Relaxed structures: amorphous SiO2/HfO2 with an oxide layer of 75% Ra and 25% Sc

Each slab has the added oxide between SiO2 below and HfO2 above. Learned potentials melted, quenched and relaxed it. DFT then relaxed only its middle, for up to 12 steps.

A slab (Hf24O105Ra6Sc2Si24), relaxed in r2SCAN:
161
Lattice="10.5 0 0 0 10.5 0 0 0 30" pbc="T T F"
O 5.556 5.339 5.465
O 2.915 6.08 5.492
O 3.831 10.454 5.505
O 4.749 7.971 5.586
O 6.627 9.704 5.609
O 1.243 9.675 5.739
O 7.293 3.114 6.017
Si 4.431 6.442 5.971
O 9.223 9.119 6.007
Si 5.069 9.499 6.044
O 1.045 4.351 6.126
O 0.517 7.113 6.124
Si 2.395 0.167 6.303
O 1.891 1.73 6.358
O 9.864 2.401 6.429
Si 1.555 5.878 6.382
Si 6.113 4.17 6.464
Si 0.204 8.68 6.516
Si 7.862 9.688 6.685
Si 0.844 2.901 6.862
O 4.822 3.277 6.936
Si 8.362 2.306 6.995
O 8.015 0.734 7.174
O 4.457 6.346 7.585
O 5.171 9.845 7.644
O 6.718 4.893 7.803
O 2.683 10.059 7.79
O 7.599 8.615 7.9
O 1.917 5.953 7.963
O 0.293 8.938 8.123
Si 4.509 2.993 8.516
O 8.348 3.036 8.466
O 0.941 3.118 8.476
Si 3.371 5.82 8.648
Si 4.021 10.445 8.625
O 3.85 1.557 8.715
Si 9.166 8.325 8.713
O 9.492 6.708 8.796
Si 7.117 3.914 9.046
O 3.652 4.265 9.065
O 5.871 2.948 9.367
O 4.072 9.526 9.945
Si 0.52 3.326 10.024
O 3.591 6.706 10.016
Si 10.46 6.32 10.097
O 0.836 4.942 10.181
O 9.201 8.954 10.217
O 0.912 7.622 10.271
O 7.441 4.808 10.357
O 9.539 2.997 10.534
Si 4.001 8.158 10.813
O 0.757 10.428 10.859
O 1.479 2.454 11.01
Si 0.177 8.928 10.978
O 9.431 6.26 11.324
O 5.43 7.937 11.538
Si 8.176 5.351 11.721
Si 0.92 1.166 11.931
Sc 3.158 4.901 11.886
O 2.888 8.379 11.931
Si 8.8 2.577 11.983
O 7.346 2.043 12.13
O 0.328 8.456 12.531
O 9.981 1.604 12.572
O 3.755 3.266 12.604
O 7.198 6.273 12.605
O 8.709 4.128 12.654
O 4.701 5.716 12.716
O 1.786 6.081 12.735
Si 5.723 6.941 12.807
Si 1.797 7.687 12.935
O 1.841 0.795 13.163
Sc 2.969 2.213 14.027
Ra 6.156 3.535 14.123
O 5.591 7.63 14.268
O 2.061 8.101 14.432
Ra 10.172 9.395 15.105
O 4.26 1.562 15.331
O 2.672 3.653 15.327
O 7.601 8.85 15.394
Si 6.616 7.619 15.603
O 9.166 1.306 15.735
O 7.233 6.114 15.674
Ra 1.712 5.938 15.972
O 9.862 4.256 16.181
Ra 3.494 9.541 16.194
O 9.814 7.206 16.605
Hf 10.181 2.422 16.864
Ra 7.189 0.36 17.005
O 1.509 1.736 16.996
Hf 3.43 2.759 16.964
Hf 8.745 5.656 16.979
O 5.739 7.9 16.988
O 1.496 8.386 17.197
O 5.325 3.387 17.265
O 3.928 1.131 18.142
O 2.592 4.13 18.422
O 7.432 5.076 18.45
O 9.216 2.109 18.57
Hf 0.248 7.886 18.575
O 9.059 9.029 18.606
O 4.718 5.744 18.735
O 9.864 5.869 18.743
O 4.015 9.038 18.949
Hf 5.828 3.955 19.128
Hf 5.502 7.599 19.065
O 6.43 1.853 19.419
O 6.486 9.523 19.446
Hf 4.988 0.385 19.544
O 1.842 6.969 19.728
O 1.127 9.528 19.678
Hf 3.162 5.393 19.925
Ra 1.48 1.762 19.957
O 7.117 7.116 20.125
Hf 8.561 5.516 20.249
Hf 8.282 2.213 20.376
Hf 8.252 8.926 20.368
Hf 2.669 8.743 20.493
O 4.286 3.858 20.632
O 7.199 3.942 20.64
O 8.96 0.316 20.849
O 9.652 3.704 20.789
O 4.206 7.213 20.77
O 9.517 7.352 20.83
O 3.654 0.186 20.917
O 0.589 1.99 22.454
O 5.839 1.99 22.452
O 0.59 5.49 22.456
O 5.84 5.492 22.453
O 0.593 8.985 22.458
O 5.841 8.988 22.454
O 3.312 1.998 22.648
O 8.562 1.989 22.646
O 3.311 5.501 22.649
O 8.563 5.493 22.65
O 3.312 8.996 22.649
O 8.564 8.99 22.649
Hf 4.427 0.246 22.935
Hf 9.678 0.241 22.936
Hf 4.427 3.749 22.936
Hf 9.677 3.741 22.936
Hf 4.43 7.247 22.938
Hf 9.681 7.242 22.941
Hf 1.842 1.996 24.038
Hf 7.09 1.989 24.036
Hf 1.842 5.497 24.041
Hf 7.092 5.491 24.039
Hf 1.845 8.994 24.043
Hf 7.093 8.99 24.039
O 0.546 0.246 24.411
O 5.795 0.244 24.41
O 0.546 3.747 24.412
O 5.796 3.745 24.41
O 0.551 7.241 24.417
O 5.8 7.242 24.412
O 2.988 0.248 24.46
O 8.237 0.24 24.46
O 2.988 3.748 24.462
O 8.237 3.739 24.459
O 2.994 7.249 24.468
O 8.242 7.242 24.466

A slab (Hf24O105Ra6Sc2Si24), relaxed in r2SCAN:
161
Lattice="10.5 0 0 0 10.5 0 0 0 30" pbc="T T F"
O 7.792 6.409 5.409
O 9.318 0.576 5.522
O 5.131 6.697 5.517
O 0.735 9.336 5.546
O 4.4 3.028 5.599
O 6.5 4.325 5.562
O 9.634 3.344 5.692
O 7.236 1.981 5.847
O 1.735 3.892 5.784
O 2.828 7.731 5.806
O 10.344 5.91 5.9
Si 6.416 5.857 5.983
Si 8.843 1.992 6.182
Si 5.953 2.95 6.163
O 9.013 8.357 6.162
Si 0.259 4.372 6.303
Si 9.833 9.723 6.258
Si 9.035 6.769 6.364
Si 2.049 9.017 6.404
Si 3.193 3.701 6.512
O 2.794 10.474 6.511
Si 3.943 6.858 6.619
O 3.531 5.275 6.993
O 3.059 2.506 7.634
O 6.294 5.914 7.613
O 9.304 1.963 7.751
O 5.747 2.725 7.753
Si 2.815 0.906 7.864
O 0.318 4.396 7.93
O 8.743 6.346 7.937
O 4.352 7.884 7.856
O 1.593 8.544 7.886
O 9.842 10.011 7.859
Si 10.226 0.905 8.585
O 1.346 0.961 8.555
O 3.918 0.04 8.749
Si 7.461 5.685 8.715
O 7.516 4.09 9.032
Si 4.218 8.957 9.088
Si 6.262 3.073 9.249
Si 1.059 4.991 9.259
O 2.682 4.838 9.376
O 0.881 6.578 9.388
Si 1.464 8.079 9.427
O 5.651 9.026 9.824
O 5.004 3.77 9.991
O 2.973 8.375 9.98
O 9.783 1.054 10.11
O 6.953 6.332 10.092
O 6.716 1.857 10.197
O 0.319 8.852 10.255
O 0.433 4.252 10.566
Si 3.727 4.53 10.569
O 8.221 8.973 10.701
Si 6.636 9.067 11.106
O 4.415 5.887 11.288
Si 9.671 8.849 11.391
Si 6.088 6.223 11.481
O 2.806 3.674 11.61
Si 9.885 1.229 11.7
Si 6.851 1.533 11.809
Si 1.179 3.702 11.923
O 6.491 10.437 11.948
O 6.237 7.769 11.987
O 0.621 2.164 12.146
O 8.449 1.757 12.219
O 10.124 10.204 12.299
O 6.641 5.162 12.512
O 2.07 7.851 12.478
O 9.775 7.785 12.595
O 5.962 2.395 12.783
O 0.876 4.525 13.248
Hf 3.231 6.682 13.537
Hf 0.849 8.681 13.768
Sc 5.471 3.942 13.988
O 3.699 4.835 13.972
Ra 8.931 5.495 13.961
O 4.843 7.584 14.139
O 1.665 10.273 14.574
O 2 7.321 15.033
O 6.4 5.543 15.198
Ra 2.132 3.166 15.378
Si 5.707 6.996 15.38
O 4.947 2.845 15.533
O 10.157 8.833 15.527
O 6.776 8.17 15.821
O 9.473 3.625 16.43
Ra 5.177 0.463 16.529
O 4.542 6.734 16.514
Hf 1.091 9.985 16.473
O 9.139 6.547 16.624
O 0.731 1.326 16.85
Hf 8.491 8.49 16.776
O 2.97 9.335 16.867
O 8.527 0.096 17.077
Hf 2.755 7.362 17.087
O 1.492 5.738 17.466
Hf 9.405 1.937 17.574
Ra 5.55 4.383 17.661
Hf 10.084 5.161 17.663
O 0.786 8.717 18.222
O 4.035 2.313 18.396
O 7.765 2.599 18.601
O 7.799 8.171 18.617
O 0.25 3.278 18.716
O 3.66 7.223 18.918
O 10.028 0.606 19.468
O 9.553 5.861 19.467
O 4.704 10.323 19.633
O 6.918 5.36 19.854
Hf 0.66 9.442 20.033
Ra 7.457 0.091 20.136
O 2.017 0.535 20.162
Hf 3.937 1.683 20.176
Hf 7.982 6.98 20.177
Hf 4.221 8.53 20.247
Hf 0.62 2.121 20.304
Sc 7.553 3.569 20.33
Ra 1.756 5.642 20.342
O 5.769 2.668 20.794
O 2.417 3.026 20.849
O 9.492 8.445 20.844
O 6.069 8.134 20.859
O 2.28 8.384 20.883
O 9.392 2.96 20.972
O 0.65 1.594 22.519
O 4.147 1.595 22.519
O 7.649 1.596 22.521
O 0.65 6.846 22.511
O 4.151 6.847 22.511
O 7.652 6.847 22.513
O 0.65 4.121 22.709
O 4.147 4.121 22.706
O 7.649 4.123 22.709
O 0.65 9.373 22.709
O 4.155 9.374 22.708
O 7.653 9.375 22.705
Hf 2.398 3.004 23.001
Hf 5.898 3.007 22.998
Hf 9.399 3.006 23
Hf 2.402 8.258 22.992
Hf 5.903 8.258 22.992
Hf 9.4 8.258 22.994
Hf 0.651 0.341 24.103
Hf 4.153 0.342 24.102
Hf 7.652 0.342 24.102
Hf 0.651 5.594 24.096
Hf 4.149 5.594 24.094
Hf 7.65 5.594 24.096
O 2.398 1.634 24.477
O 5.896 1.639 24.475
O 9.402 1.637 24.475
O 2.401 4.444 24.526
O 5.898 4.449 24.52
O 9.399 4.447 24.524
O 2.399 6.887 24.464
O 5.9 6.889 24.466
O 9.403 6.888 24.468
O 2.403 9.692 24.522
O 5.905 9.695 24.524
O 9.399 9.693 24.527

A slab (Hf24O105Ra6Sc2Si24), relaxed in r2SCAN:
161
Lattice="10.5 0 0 0 10.5 0 0 0 30" pbc="T T F"
O 3.676 7.601 5.34
O 3.082 10.198 5.474
O 2.122 2.226 5.637
O 2.661 4.949 5.631
O 5.307 5.463 5.556
O 0.123 4.007 5.832
O 5.762 9.239 5.847
Si 3.829 6.07 5.937
Si 4.127 9.036 6.019
O 0.396 0.261 6.065
O 7.866 4.524 6.089
O 7.292 7.121 6.081
O 8.358 9.813 6.144
Si 1.979 0.696 6.213
O 8.884 2.026 6.19
Si 1.704 3.715 6.194
Si 6.698 5.622 6.436
Si 9.169 3.607 6.514
Si 7.172 8.71 6.513
Si 9.377 0.523 6.642
O 3.804 6.419 7.52
O 4.008 9.13 7.636
O 2.336 0.606 7.808
O 1.901 3.538 7.796
O 6.119 5.39 7.988
O 9.402 3.874 8.1
O 7.287 8.563 8.147
O 9.405 0.626 8.269
O 8.967 6.445 8.383
Si 3.455 10.267 8.632
Si 4.685 5.792 8.711
Si 9.754 5.168 9.004
O 0.86 5.498 9.057
Si 8.414 7.812 9.057
O 9.83 8.657 9.057
O 4.608 0.813 9.154
Si 1.994 4.321 9.183
O 3.566 4.732 9.364
Si 9.896 10.265 9.533
O 4.942 6.813 9.918
O 3.202 9.366 10.013
O 0.869 10.287 10.094
O 6.723 1.466 10.323
O 1.322 3.333 10.291
Si 5.141 1.419 10.566
O 9.309 2.289 10.578
O 9.591 4.815 10.581
O 7.964 7.58 10.606
Sc 1.128 8.332 10.657
O 8.831 10.284 10.738
Si 10.361 3.43 11.015
O 4.531 2.828 11.07
Si 7.776 2.297 11.238
O 2.484 6.902 11.191
Si 4.088 6.769 11.31
O 7.236 3.706 11.6
Si 3.725 9.553 11.578
O 4.705 0.308 11.706
O 10.244 7.81 11.888
O 4.564 5.45 12.129
Si 8.627 7.684 12.14
O 4.463 8.189 12.099
Si 8.88 0.002 12.338
Si 4.292 3.826 12.35
O 2.297 9.719 12.363
O 8.041 1.358 12.618
O 0.116 3.327 12.614
O 2.676 3.839 12.609
O 8.176 9.148 12.888
O 10.349 0.11 13.001
O 8.188 6.674 13.271
Si 1.507 3.164 13.495
Si 1.374 10.495 13.549
O 1.854 1.563 13.733
O 5 3.344 13.696
Ra 7.947 4.176 13.972
Ra 2.216 6.776 14.487
O 1.328 3.989 14.839
O 1.585 9.618 14.848
Sc 4.562 3.593 15.642
Ra 7.893 8.404 15.668
O 4.101 5.459 15.83
O 6.496 0.218 16.196
O 6.407 3.681 16.213
O 8.83 5.298 16.339
Ra 3.681 10.454 16.61
O 3.311 2.76 17.05
O 3.324 7.821 16.978
Ra 0.456 3.18 17.159
Hf 7.434 4.793 17.502
O 6.478 6.747 17.607
Hf 4.228 6.263 17.652
Hf 6.964 0.972 17.899
O 8.121 2.755 18.116
O 8.483 10.238 18.287
O 2.596 5.367 18.639
O 5.174 1.633 18.707
O 5.261 4.478 18.715
O 1.892 0.359 18.756
O 5.674 9.723 18.764
Hf 3.759 3.022 18.994
O 8.643 4.947 19.205
Hf 6.617 8.035 19.381
Ra 2.015 8.305 19.369
O 1.696 3.022 19.556
O 4.766 7.022 19.606
O 8.698 7.989 19.585
Hf 8.542 2.964 20.14
O 7.343 1.288 20.23
O 9.985 1.522 20.166
Hf 8.834 10.201 20.278
Hf 1.644 4.881 20.431
O 0.504 6.517 20.359
Hf 5.13 0.333 20.479
Hf 1.527 1.051 20.479
O 3.563 1.68 20.631
Hf 5.462 5.352 20.572
Hf 9.046 6.257 20.621
O 6.99 6.626 20.825
O 3.618 4.398 20.939
O 0.185 9.668 20.947
O 6.966 3.977 21.017
O 10.282 4.124 21.01
O 6.946 9.401 20.972
O 3.704 9.529 20.97
O 1.792 0.194 22.608
O 5.292 0.197 22.602
O 8.783 0.196 22.605
O 1.794 5.446 22.612
O 5.296 5.449 22.614
O 8.785 5.447 22.616
O 1.796 2.917 22.801
O 5.293 2.92 22.806
O 8.791 2.921 22.804
O 1.795 8.167 22.804
O 5.298 8.167 22.807
O 8.794 8.167 22.804
Hf 0.045 4.034 23.093
Hf 3.545 4.034 23.095
Hf 7.043 4.037 23.098
Hf 0.044 9.282 23.089
Hf 3.547 9.281 23.088
Hf 7.045 9.283 23.088
Hf 1.794 1.444 24.191
Hf 5.293 1.443 24.191
Hf 8.791 1.446 24.19
Hf 1.796 6.697 24.196
Hf 5.296 6.696 24.201
Hf 8.794 6.697 24.2
O 0.037 0.149 24.561
O 3.546 0.147 24.561
O 7.039 0.15 24.562
O 0.045 2.59 24.613
O 3.542 2.589 24.62
O 7.042 2.592 24.62
O 0.046 5.4 24.568
O 3.545 5.399 24.57
O 7.042 5.4 24.578
O 0.045 7.843 24.618
O 3.545 7.841 24.618
O 7.047 7.845 24.622

A slab (Hf24O105Ra6Sc2Si24), relaxed in r2SCAN:
161
Lattice="10.5 0 0 0 10.5 0 0 0 30" pbc="T T F"
O 2.317 4.683 5.296
O 4.77 3.497 5.489
O 10.159 4.002 5.458
O 4.715 6.122 5.566
O 7.372 3.883 5.848
Si 3.841 4.795 5.888
O 1.594 2.268 6.069
Si 1.159 3.825 6.084
O 6.919 7.622 6.1
O 6.469 1.469 6.321
O 2.811 0.039 6.442
Si 6.066 3.047 6.372
Si 8.874 3.632 6.41
O 8.157 9.908 6.442
Si 5.41 7.195 6.576
O 4.389 8.449 6.644
O 8.982 2.022 6.703
O 9.612 7.793 6.856
Si 7.846 0.887 6.999
Si 8.081 8.376 6.984
Si 2.26 1.358 7.218
Si 3.17 9.232 7.335
O 3.602 4.779 7.487
O 1.856 8.238 7.502
O 1.033 4.197 7.671
O 8.996 4.578 7.732
O 5.712 3.369 7.944
O 3.384 2.216 8.03
Si 0.318 7.854 7.977
O 5.585 6.609 8.091
O 1.217 0.791 8.321
Si 4.162 3.597 8.43
O 7.567 8.204 8.543
O 7.768 0.681 8.584
Si 10.361 4.846 8.585
O 3.718 9.927 8.711
O 0.245 6.421 8.751
O 10.392 9.069 8.954
Si 6.392 7.372 9.266
Si 0.739 10.304 9.521
O 3.812 4.128 9.914
O 10.281 4.186 10.019
O 5.727 0.451 10.058
Si 7.351 0.557 10.14
O 5.332 8.314 10.054
Si 4.633 9.781 10.059
O 7.023 6.386 10.364
O 0.087 0.899 10.507
O 1.712 9.451 10.523
O 7.97 9.734 10.876
O 2.357 2.425 11.075
O 7.711 1.771 11.181
Si 3.005 3.891 11.301
O 3.923 9.861 11.531
Si 1.006 1.666 11.6
Sc 10.069 4.451 11.917
Si 7.479 6.454 11.918
O 1.759 4.739 12.033
Si 2.356 9.67 11.998
O 9.008 6.148 12.177
O 4.13 4.429 12.348
O 10.496 2.565 12.407
Si 7.881 9.436 12.496
O 1.656 0.529 12.606
O 6.559 5.295 12.641
O 7.098 7.938 12.562
O 5.792 2.562 12.708
Si 7.195 1.726 12.762
O 6.857 0.124 13.065
Si 5.513 4.089 13.134
O 2.27 8.576 13.141
O 9.222 9.488 13.337
Ra 4.431 7.191 13.508
Si 1.668 4.567 13.796
O 8.096 2.417 13.883
O 0.059 4.769 13.936
O 2.188 3.154 14.322
O 2.415 5.831 14.476
Ra 10.466 7.411 14.456
Ra 10.396 1.405 14.711
O 5.361 4.384 14.677
O 8.007 7.209 15.705
Ra 7.771 4.596 15.854
Ra 3.978 0.417 16.429
Ra 3.376 4.262 16.457
O 1.096 1.992 17.099
Sc 7.859 8.399 17.069
O 5.578 5.529 17.298
O 5.973 9.249 17.273
O 5.281 2.367 17.375
O 10.356 5.59 17.35
O 9.795 8.996 17.657
O 1.964 0.218 18.949
Hf 0.843 2.128 18.951
O 1.996 3.964 18.981
O 7.224 7.499 18.97
O 4.569 0.369 19.061
O 7.15 0.404 19.106
Hf 5.898 2.066 19.135
Hf 0.518 5.477 19.05
Hf 5.809 5.908 19.078
O 4.487 7.547 19.059
O 6.89 3.969 19.181
O 1.501 7.421 19.154
Hf 0.471 9.288 19.175
Hf 5.697 9.198 19.268
O 9.903 3.53 19.521
O 9.99 0.729 19.596
O 4.274 5.447 20.34
O 9.466 5.89 20.314
O 4.412 2.415 20.484
Hf 3.046 7.436 20.546
Hf 8.381 0.288 20.634
Hf 3.177 0.354 20.595
Hf 8.295 4.061 20.583
O 9.548 8.954 20.583
Hf 3.066 3.928 20.7
Hf 8.288 7.423 20.705
O 4.27 9.162 20.887
O 1.845 2.111 21.019
O 7.469 2.164 21.049
O 1.835 5.663 21.137
O 7.042 5.736 21.113
O 1.787 9.203 21.079
O 7.02 9.164 21.075
O 2.995 0.423 22.746
O 2.988 7.432 22.748
O 8.246 0.416 22.754
O 2.993 3.925 22.75
O 8.244 3.922 22.753
O 8.24 7.421 22.752
O 0.469 0.424 22.941
O 5.72 0.423 22.947
O 0.467 3.925 22.942
O 5.72 3.923 22.947
O 0.464 7.425 22.942
O 5.715 7.423 22.944
Hf 1.585 2.174 23.231
Hf 6.835 2.172 23.239
Hf 1.582 5.677 23.232
Hf 6.832 5.675 23.238
Hf 1.584 9.175 23.23
Hf 6.833 9.173 23.237
Hf 4.248 0.422 24.331
Hf 9.503 0.42 24.333
Hf 4.248 3.922 24.334
Hf 9.5 3.922 24.335
Hf 4.245 7.425 24.332
Hf 9.498 7.423 24.334
O 2.956 2.175 24.703
O 8.209 2.175 24.709
O 2.953 5.679 24.703
O 8.206 5.675 24.708
O 2.955 9.179 24.704
O 8.206 9.172 24.71
O 0.149 2.172 24.754
O 5.397 2.172 24.76
O 0.147 5.674 24.757
O 5.393 5.674 24.76
O 0.148 9.173 24.757
O 5.396 9.171 24.759

A slab (Hf24O105Ra6Sc2Si24), relaxed in r2SCAN:
161
Lattice="10.5 0 0 0 10.5 0 0 0 30" pbc="T T F"
O 1.498 8.148 5.407
O 4.139 8.991 5.536
O 9.318 9.075 5.508
O 3.448 6.298 5.826
O 6.758 9.815 5.776
Si 2.994 7.885 6.01
Si 0.307 8.926 6.198
O 0.81 10.486 6.301
Si 8.231 9.89 6.434
Si 5.265 9.789 6.462
O 5.073 0.924 6.637
O 8.931 0.849 6.826
O 4.364 3.748 6.867
O 0.397 2.699 7.079
Si 3.603 5.219 7.087
Si 0.012 1.104 7.189
Si 4.455 2.186 7.474
O 2.082 4.79 7.518
O 2.825 8.132 7.617
O 10.45 8.149 7.616
O 2.952 1.601 7.672
O 5.263 8.869 7.84
O 8.076 9.159 7.867
Si 1.056 3.74 8.187
O 4.382 6.175 8.195
O 8.307 6.559 8.287
Si 9.045 8.014 8.445
Si 4.171 7.804 8.476
O 0.596 0.721 8.687
O 5.297 2.321 8.873
Si 2.056 1.378 9.005
O 6.665 4.502 8.988
O 10.365 4.466 8.994
O 1.802 2.925 9.408
Si 7.581 5.76 9.559
Si 6.346 3.123 9.755
O 3.932 8.013 10.034
O 9.026 8.394 10.026
O 2.822 0.49 10.104
O 7.689 2.296 10.094
O 0.425 6.834 10.21
Si 10.361 5.301 10.393
O 6.646 6.684 10.54
O 8.751 5.298 10.629
O 5.548 3.416 11.115
Si 10.208 8.049 11.06
O 0.395 9.493 11.359
O 9.845 1.587 11.508
Si 8.191 1.736 11.54
Si 3.614 7.775 11.588
Si 2.996 0.372 11.7
O 0.721 4.715 11.653
O 7.616 0.325 11.939
O 2.485 6.661 11.896
O 3.213 3.996 11.99
O 3.329 9.322 12.137
Si 0.142 0.356 12.236
O 4.12 1.421 12.207
Si 4.466 3.021 12.232
Si 6.446 6.814 12.171
O 4.869 7.213 12.409
O 1.671 0.872 12.489
Si 2.133 5.141 12.46
O 9.824 7.413 12.489
O 7.863 2.929 12.653
O 6.704 5.366 12.864
O 7.192 7.923 13.018
Si 6.825 3.887 13.523
O 5.294 3.257 13.614
Sc 7.859 9.717 13.591
O 9.962 0.129 13.676
O 1.972 5.049 14.028
Si 10.129 7.464 14.096
Ra 10.205 3.436 14.308
O 1.071 8.2 14.364
O 6.562 0.028 14.684
O 9.954 6.075 14.86
O 9.153 8.531 14.894
O 7.409 3.97 14.994
Ra 4.254 9.503 14.991
Hf 0.356 9.82 15.572
O 0.852 1.251 15.883
Ra 7.478 6.572 16.065
Ra 1.834 6.548 16.349
Ra 6.859 1.726 16.507
O 5.708 8.436 16.742
O 1.934 9.184 16.695
O 9.418 3.171 16.951
O 9.492 10.13 17.042
Sc 10.283 1.436 17.509
Ra 2.492 3.503 18.071
O 4.829 2.308 18.439
O 0.356 5.353 18.485
O 3.783 7.664 18.516
O 7.47 5.149 18.633
O 7.757 7.824 18.567
O 0.459 8.009 18.644
Hf 5.713 8.849 18.623
O 4.404 5.026 18.728
O 4.105 10.228 18.651
O 7.338 10.345 18.701
O 0.836 0.152 18.762
Hf 9.286 4.096 18.761
Hf 2.322 9.076 18.894
Hf 9.258 9.099 19.001
O 7.768 2.623 19.153
O 0.014 2.582 19.297
Hf 5.942 3.779 19.336
Hf 4.224 1.111 20.196
O 2.576 2.274 20.228
Hf 3.948 6.39 20.184
Hf 0.581 6.487 20.237
O 5.775 7.519 20.194
Hf 7.399 1.02 20.334
Hf 7.576 6.525 20.253
Hf 0.923 1.217 20.426
O 2.238 7.665 20.427
O 9.306 0.043 20.595
O 9.3 7.677 20.553
O 9.285 5.054 20.674
O 2.27 5.167 20.669
O 2.427 10.271 20.728
O 5.803 10.265 20.75
O 5.798 2.339 20.772
O 5.905 5.101 20.829
O 0.585 0.984 22.406
O 4.07 0.977 22.401
O 7.59 0.979 22.406
O 0.586 6.234 22.401
O 4.086 6.229 22.404
O 7.568 6.232 22.406
O 0.58 3.71 22.604
O 4.079 3.7 22.587
O 7.574 3.706 22.594
O 0.585 8.957 22.593
O 4.083 8.953 22.595
O 7.586 8.957 22.603
Hf 2.333 4.824 22.885
Hf 5.825 4.826 22.889
Hf 9.327 4.821 22.886
Hf 2.333 10.074 22.887
Hf 5.833 10.067 22.885
Hf 9.336 10.075 22.892
Hf 0.581 2.238 23.99
Hf 4.077 2.237 23.982
Hf 7.577 2.24 23.984
Hf 0.585 7.49 23.984
Hf 4.082 7.486 23.988
Hf 7.581 7.485 23.99
O 5.827 0.946 24.349
O 2.329 0.946 24.362
O 9.335 0.947 24.364
O 2.334 3.388 24.413
O 5.824 3.386 24.413
O 9.323 3.387 24.412
O 2.334 6.196 24.356
O 5.827 6.194 24.367
O 9.33 6.196 24.352
O 2.332 8.638 24.414
O 5.831 8.636 24.415
O 9.337 8.636 24.416

A slab (Hf24O105Ra6Sc2Si24), relaxed in r2SCAN:
161
Lattice="10.5 0 0 0 10.5 0 0 0 30" pbc="T T F"
O 9.98 6.447 5.239
O 8.835 9.25 5.26
O 1.002 4.284 5.585
O 8.344 1.584 5.666
Si 9.176 7.733 5.877
O 4.013 0.08 6.04
O 3.7 4.014 6.002
O 8.813 4.104 5.98
O 5.351 8.254 6.033
O 2.123 1.965 6.106
Si 10.143 5.045 6.079
O 7.734 7.048 6.069
Si 8.335 0.041 6.188
O 6.27 3.27 6.251
Si 2.203 3.553 6.411
Si 7.845 2.907 6.502
O 1.362 9.98 6.464
O 6.756 10.362 6.528
O 5.545 5.747 6.621
Si 2.582 0.539 6.693
Si 5.262 9.753 6.657
Si 5.084 4.227 6.819
Si 6.294 7.138 6.75
O 10.095 8.07 7.174
O 9.394 0.018 7.444
Si 0.196 9.522 7.529
O 10.331 5.324 7.682
O 1.98 3.914 7.999
O 7.871 2.614 8.117
O 4.989 9.603 8.244
O 2.798 0.661 8.292
O 6.611 7.559 8.298
O 4.756 4.007 8.388
Si 0.583 4.335 8.728
O 10.26 2.956 8.901
O 0.914 9.46 8.978
Si 5.795 8.606 9.255
Si 8.757 2.844 9.414
Si 2.03 10.451 9.595
Si 4.915 3.855 9.992
O 4.686 7.688 10.011
O 0.984 5.083 10.088
O 8.769 1.501 10.334
O 8.335 4.114 10.3
O 6.585 9.56 10.266
O 1.165 1.06 10.414
O 5.557 2.439 10.43
O 5.918 5.055 10.493
O 2.91 9.509 10.608
O 3.488 4.277 10.704
Sc 6.736 0.876 10.929
Si 2.232 5.224 11.116
Si 7.397 5.176 11.066
O 8.077 6.678 11.108
Si 3.584 8.1 11.114
Si 10.24 1.168 11.23
O 2.603 6.801 11.282
O 10.352 2.644 11.958
O 9.799 10.397 12.012
O 1.636 4.651 12.537
O 4.369 8.314 12.531
O 7.398 5.125 12.748
O 6.605 0.71 12.835
Si 8.038 6.684 12.765
Si 0.781 3.344 13.064
O 6.973 7.817 13.285
O 4.035 1.018 13.524
O 1.878 2.291 13.57
O 9.419 6.816 13.578
Si 5.43 8.197 13.732
O 1.711 10.017 14.008
Si 5.556 0.692 14.064
Si 2.506 0.871 14.151
O 10.388 3.851 14.328
Ra 9.308 9.712 14.347
O 5.476 9.6 14.562
O 5.007 7.04 14.804
Ra 4.062 3.797 14.95
Hf 10.19 5.638 15.132
O 5.95 1.755 15.19
O 2.697 1.24 15.743
O 1.384 6.381 15.771
O 8.254 5.964 15.896
O 10.311 0.889 16.311
Hf 6.332 6.604 16.264
Ra 2.473 8.877 16.378
O 7.43 8.242 16.502
Ra 7.908 2.884 16.65
O 2.188 3.804 16.833
O 10.102 8.712 16.849
O 5.817 4.771 16.959
Hf 1.361 1.988 17.107
O 10.124 5.146 17.166
O 7.683 0.432 17.723
Hf 9.144 7.079 17.652
Hf 1.636 5.531 17.776
Sc 6.558 9.275 17.995
Hf 9.555 10.334 17.973
O 5.717 7.12 18.112
O 4.523 9.454 18.136
O 3.1 6.807 18.316
O 2.279 1.04 18.508
O 10.342 1.784 18.627
O 0.406 6.964 18.761
O 8.445 8.661 18.892
Hf 5.969 5.116 19.039
O 7.934 6.127 19.049
O 6.937 3.462 19.166
Ra 4.718 1.346 19.505
O 1.438 4.293 19.476
Hf 4.271 8.049 19.562
O 4.275 4.242 19.748
O 0.212 9.716 19.672
O 6.141 9.07 20.082
Hf 0.908 1.028 20.2
O 2.688 9.014 20.267
Ra 9.259 4.06 20.377
Hf 0.985 7.912 20.443
Hf 7.642 7.707 20.489
O 5.978 6.532 20.805
Hf 2.742 4.274 20.872
O 2.531 2.053 21.008
O 2.437 6.405 21.022
O 9.74 1.565 21.087
O 9.58 7.113 21.067
O 0.817 2.978 22.634
O 4.315 2.977 22.638
O 7.82 2.982 22.64
O 0.821 8.228 22.647
O 4.33 8.231 22.645
O 7.826 8.232 22.65
O 0.822 0.454 22.829
O 4.321 0.455 22.835
O 7.822 0.458 22.841
O 0.822 5.707 22.833
O 4.321 5.708 22.833
O 7.821 5.708 22.84
Hf 2.571 1.572 23.119
Hf 6.07 1.573 23.126
Hf 9.573 1.573 23.123
Hf 2.572 6.823 23.128
Hf 6.073 6.824 23.132
Hf 9.573 6.827 23.133
Hf 0.819 4.237 24.217
Hf 4.318 4.237 24.219
Hf 7.82 4.238 24.224
Hf 0.824 9.491 24.225
Hf 4.323 9.489 24.227
Hf 7.823 9.491 24.231
O 2.568 2.948 24.588
O 6.069 2.947 24.593
O 9.57 2.949 24.591
O 2.57 5.387 24.648
O 2.575 8.199 24.596
O 6.073 8.201 24.601
O 9.573 8.2 24.605
O 2.57 0.141 24.65
O 6.07 0.14 24.655
O 9.576 0.141 24.652
O 6.067 5.387 24.655
O 9.572 5.388 24.653
